Crystal record: CuCdGaTe3 (Cm)

CuCdGaTe3 was built from AgCdGaTe3 (Cm; itself a constructed crystal) by replacing Ag by Au, then replacing Au by Cu.

Method
Our DFT code relaxed the cell in PBEsol, with our DFT code's soft PAW datasets, plane waves to 420 eV, Gaussian smearing of 0.02 eV. That geometry also served for the hybrid HSE06 (VASP). A copy was also relaxed with the machine-learned potential MACE-MPA-0 and r2SCAN (our DFT code).

Computing times, on virtual CPUs of a shared AMD EPYC server
Method | k-points | One run
PBEsol (our DFT code) | 6×6×5 | 61 s on 1 CPU
r2SCAN (our DFT code) | 6×6×5 | 54 s on 1 CPU
TPSSh (VASP) | 4×4×3 | not given
HSE06 (VASP) | 4×4×3 | not given
MACE-MPA-0 | n/a | under 1 s on 1 CPU
One run is the wall time to compute the 6-atom cell from scratch, at fixed geometry with those k-points, plus any analysis of its bands, orbitals and charges, which differs between methods.

Spin-orbit coupling is left out of the properties listed below, though the crystal holds Te.

Properties
Property | PBEsol | HSE06 | MACE-MPA-0 | r2SCAN
Band gap (eV) | 0.03 | 0.95 | n/a | 0.33
Formation energy (eV/atom) | −0.264 | n/a | −0.356 | −0.397
Volume per atom (Å³) | 29.06 | n/a | 31.01 | 29.81
Bulk modulus (GPa) | 50 | n/a | 42 | 49
Harmonic-mean electron mass (m_e) | n/a | n/a | n/a | 0.061
Harmonic-mean hole mass (m_e) | n/a | n/a | n/a | 0.15
Shear modulus (GPa) | 21 | n/a | 17 | 21
Debye temperature from elasticity (K) | 202 | n/a | 186 | 206

The PBEsol gap is so narrow that the bands may be crossed or inverted.

Stability
At 0 K, PBEsol finds no imaginary vibration at the zone centre.

Structure
The crystal is monoclinic (Cm). Its primitive cell in extended XYZ format, in Å:
6
Lattice="-4.5571 2.1727 -5.5819 -4.5571 -2.1727 -5.5819 -2.6412 0 5.5708" pbc="T T T"
Ga -7.8 0 -3.563
Cu -11.729 0 -5.611
Cd -3.921 0 -1.784
Te -2.451 0 0.631
Te -6.656 0 -1.224
Te -7.777 0 -8.983

Cd has 4 Te at 2.79 to 2.83 Å; Ga has 4 Te at 2.60 to 2.70 Å; Cu has 4 Te at 2.53 to 2.56 Å.